Relaxed point defects in GaAs2In (R3m)

Each is one defect in a periodic cell, named by the atoms that it adds and removes. Nearby atoms may have rearranged, and its site needn't be the most stable one. Unless it was free, the lattice is the bulk crystal's, which may come from another functional.

As in place of one In atom (As51Ga25In24, charge +2), relaxed in r2SCAN+rVV10:
100
Lattice="-10.3664 -5.9851 6.7946 0 11.9701 6.7946 -10.3664 5.9851 -6.7946" pbc="T T T"
Ga -10.364 5.987 -6.763
As -10.363 5.994 -4.321
In -12.439 4.795 -3.367
In -8.284 4.798 -3.365
In -10.358 8.392 -3.368
As -18.661 1.196 -0.729
As -14.514 1.2 -0.721
As -10.363 1.242 -0.672
As -6.213 1.196 -0.721
As -2.068 1.194 -0.73
As -16.584 4.786 -0.72
As -12.447 4.786 -0.724
As -8.269 4.787 -0.723
As -4.14 4.781 -0.721
As -14.473 8.363 -0.675
As -10.357 8.404 -0.726
As -6.245 8.366 -0.676
As -12.438 11.979 -0.721
As -8.296 11.981 -0.722
As -10.366 15.567 -0.729
Ga -16.59 0.009 0.031
Ga -12.44 0.039 0.049
Ga -4.136 0.006 0.032
Ga -18.655 3.585 0.031
Ga -14.523 3.586 0.033
Ga -6.199 3.581 0.034
Ga -2.069 3.582 0.033
Ga -10.356 3.665 0.016
Ga -16.552 7.164 0.05
Ga -12.374 7.161 0.014
Ga -8.337 7.161 0.019
Ga -4.167 7.161 0.044
Ga -14.478 10.763 0.049
Ga -10.365 10.801 0.034
Ga -6.248 10.77 0.042
Ga -12.431 14.372 0.033
Ga -8.299 14.373 0.033
Ga -8.287 0.04 0.051
As -16.576 0.009 2.469
As -12.412 0.032 2.481
As -8.316 0.03 2.483
As -4.149 0.004 2.47
As -18.651 3.604 2.468
As -14.534 3.58 2.475
As -6.187 3.574 2.478
As -2.069 3.599 2.47
As -10.357 3.694 2.532
As -12.347 7.147 2.53
As -8.38 7.142 2.538
As -16.542 7.194 2.481
As -4.189 7.187 2.478
As -14.503 10.744 2.481
As -6.237 10.744 2.476
As -10.368 10.823 2.478
As -12.442 14.369 2.471
As -8.289 14.373 2.472
In -14.505 -1.178 3.444
In -10.366 -1.232 3.425
In -6.222 -1.177 3.446
In -18.641 5.993 3.441
As -10.364 5.989 3.403
In -2.092 5.988 3.442
In -16.617 9.596 3.427
In -4.128 9.589 3.425
In -14.501 13.161 3.444
In -6.233 13.158 3.443
In -16.615 2.383 3.472
In -12.473 2.418 3.482
In -8.245 2.413 3.488
In -4.104 2.378 3.474
In -14.507 5.946 3.481
In -6.219 5.938 3.487
In -12.402 9.616 3.485
In -8.336 9.614 3.486
In -10.364 13.223 3.476
As -10.362 5.988 5.947
As -10.363 -1.217 6.059
As -12.448 2.369 6.093
As -8.275 2.366 6.098
As -14.537 5.99 6.092
As -6.189 5.989 6.097
As -16.6 9.589 6.061
As -12.454 9.606 6.096
As -8.276 9.606 6.097
As -4.131 9.586 6.06
Ga -10.364 1.171 6.831
Ga -12.487 4.76 6.781
Ga -8.238 4.758 6.784
Ga -14.533 8.395 6.829
Ga -10.365 8.441 6.78
Ga -6.196 8.396 6.832
As -12.416 4.806 9.221
As -8.33 4.811 9.222
As -10.368 8.338 9.218
As -10.367 1.188 9.264
As -14.526 8.39 9.263
As -6.209 8.391 9.266
In -10.372 3.582 10.23
In -12.455 7.187 10.229
In -8.282 7.191 10.231

One As vacancy (As49Ga25In25, charge +3), relaxed in r2SCAN+rVV10:
99
Lattice="-10.3664 -5.9851 6.7946 0 11.9701 6.7946 -10.3664 5.9851 -6.7946" pbc="T T T"
In -12.738 4.612 -3.167
In -7.994 4.595 -3.184
In -10.376 8.72 -3.188
As -18.635 1.209 -0.742
As -14.517 1.186 -0.708
As -10.368 1.165 -0.675
As -6.221 1.181 -0.711
As -2.106 1.21 -0.738
As -16.591 4.781 -0.711
As -4.15 4.786 -0.718
As -14.532 8.381 -0.675
As -6.205 8.38 -0.677
As -12.447 11.964 -0.714
As -8.29 11.956 -0.717
As -10.368 15.517 -0.726
As -12.438 4.781 -0.612
As -8.304 4.778 -0.629
As -10.372 8.355 -0.632
Ga -12.455 -0.023 0.053
Ga -8.282 -0.028 0.055
Ga -10.367 3.533 0.09
Ga -14.559 3.558 0.08
Ga -6.18 3.556 0.065
Ga -16.609 7.173 0.051
Ga -12.483 7.198 0.09
Ga -8.256 7.194 0.081
Ga -4.129 7.174 0.054
Ga -14.526 10.785 0.054
Ga -10.37 10.809 0.059
Ga -6.212 10.783 0.055
As -16.622 0.051 2.445
As -18.632 3.542 2.445
As -2.117 3.541 2.441
As -8.355 14.339 2.443
As -12.456 0.007 2.482
As -8.278 0.005 2.484
As -4.12 0.051 2.451
As -14.506 3.593 2.504
As -10.368 3.584 2.509
As -6.238 3.594 2.491
As -16.584 7.165 2.48
As -12.441 7.178 2.508
As -8.304 7.169 2.499
As -4.154 7.158 2.484
As -10.367 10.746 2.485
As -14.498 10.78 2.484
As -6.238 10.768 2.485
As -12.383 14.354 2.454
In -14.527 -1.187 3.447
In -10.366 -1.196 3.425
In -18.653 5.974 3.449
In -16.583 9.576 3.425
In -4.152 9.564 3.435
In -6.214 -1.197 3.455
In -16.555 2.412 3.514
In -12.437 2.387 3.477
In -8.299 2.386 3.473
In -4.194 2.414 3.513
In -14.514 5.988 3.475
In -10.372 5.976 3.475
In -6.23 5.984 3.469
In -2.079 5.974 3.45
In -12.445 9.57 3.47
In -8.294 9.559 3.469
In -10.37 13.105 3.512
In -14.51 13.166 3.46
In -6.229 13.156 3.454
As -10.37 -1.173 6.051
As -12.441 2.39 6.096
As -8.3 2.386 6.095
As -14.513 5.979 6.095
As -10.371 5.978 6.096
As -6.228 5.975 6.091
As -16.566 9.555 6.051
As -12.446 9.566 6.093
As -8.299 9.563 6.091
As -4.175 9.551 6.063
Ga -12.418 -2.364 6.786
Ga -8.326 -2.366 6.791
Ga -10.371 1.207 6.84
Ga -12.441 4.784 6.836
Ga -8.3 4.781 6.831
Ga -18.619 8.373 6.789
Ga -14.506 8.366 6.837
Ga -10.373 8.373 6.83
Ga -6.241 8.361 6.839
Ga -2.116 8.381 6.799
Ga -16.579 11.923 6.793
Ga -4.158 11.922 6.797
As -10.366 1.164 9.278
As -12.451 4.779 9.272
As -8.292 4.78 9.267
As -14.546 8.395 9.273
As -10.372 8.382 9.265
As -6.194 8.392 9.273
In -10.37 3.576 10.195
In -12.458 7.186 10.186
In -8.282 7.188 10.181
Ga -10.37 5.98 13.108

Ga in place of one As atom (As49Ga26In25, charge -2), relaxed in r2SCAN+rVV10:
100
Lattice="-10.3664 -5.9851 6.7946 0 11.9701 6.7946 -10.3664 5.9851 -6.7946" pbc="T T T"
Ga -10.366 5.986 -6.753
As -10.369 5.985 -4.315
In -12.449 4.786 -3.353
In -8.291 4.782 -3.354
In -10.373 8.386 -3.353
As -18.662 1.197 -0.718
As -14.518 1.2 -0.72
As -10.37 1.168 -0.737
As -6.218 1.202 -0.719
As -2.072 1.195 -0.719
As -16.585 4.781 -0.719
As -12.443 4.782 -0.727
As -8.298 4.783 -0.728
As -4.154 4.78 -0.72
As -14.53 8.383 -0.731
As -10.369 8.373 -0.726
As -6.211 8.382 -0.732
As -12.431 11.967 -0.72
As -8.307 11.966 -0.721
As -10.367 15.564 -0.722
Ga -16.589 -0.001 0.038
Ga -12.455 -0.015 0.029
Ga -8.282 -0.012 0.029
Ga -4.145 0.001 0.037
Ga -18.663 3.592 0.038
Ga -14.518 3.588 0.033
Ga -10.37 3.559 0.017
Ga -6.221 3.589 0.034
Ga -2.074 3.591 0.037
Ga -16.605 7.176 0.026
Ga -12.462 7.187 0.023
Ga -8.28 7.186 0.026
Ga -4.136 7.173 0.028
Ga -14.509 10.783 0.031
Ga -10.369 10.768 0.035
Ga -6.229 10.781 0.032
Ga -12.439 14.365 0.036
Ga -8.296 14.364 0.036
As -10.373 3.622 2.432
As -12.417 7.163 2.439
As -8.329 7.163 2.443
As -16.583 0.002 2.477
As -12.437 0.018 2.474
As -8.301 0.02 2.474
As -4.156 0.007 2.477
As -18.658 3.596 2.478
As -14.498 3.604 2.472
As -6.247 3.605 2.472
As -2.086 3.599 2.477
As -16.574 7.182 2.472
As -4.166 7.183 2.473
As -10.371 10.745 2.472
As -14.501 10.76 2.474
As -6.235 10.758 2.475
As -12.441 14.358 2.476
As -8.293 14.354 2.476
In -14.5 -1.201 3.441
In -6.237 -1.198 3.441
In -16.569 2.406 3.438
In -4.175 2.41 3.438
In -18.659 6.001 3.44
In -2.08 6.003 3.441
In -10.369 13.138 3.435
In -14.524 13.157 3.441
In -6.209 13.155 3.442
In -10.368 -1.182 3.474
In -12.414 2.413 3.465
In -8.331 2.414 3.464
In -14.49 6.003 3.465
In -6.252 6.005 3.46
In -12.444 9.536 3.465
In -8.297 9.538 3.463
In -16.581 9.574 3.469
In -4.154 9.575 3.471
In -10.373 5.979 3.557
As -10.369 -1.181 6.104
As -12.459 2.395 6.096
As -8.28 2.398 6.094
As -14.537 5.968 6.096
Ga -10.369 5.976 6.101
As -6.2 5.971 6.092
As -16.581 9.569 6.098
As -12.434 9.58 6.095
As -8.3 9.583 6.093
As -4.156 9.57 6.099
Ga -10.368 1.221 6.833
Ga -12.377 4.836 6.799
Ga -8.357 4.843 6.799
Ga -10.363 8.288 6.808
Ga -14.502 8.369 6.831
Ga -6.233 8.369 6.831
As -10.37 1.219 9.277
As -12.476 4.772 9.268
As -8.26 4.774 9.269
As -14.5 8.37 9.275
As -10.367 8.423 9.276
As -6.233 8.374 9.276
In -10.367 3.631 10.226
In -12.41 7.166 10.231
In -8.322 7.169 10.231
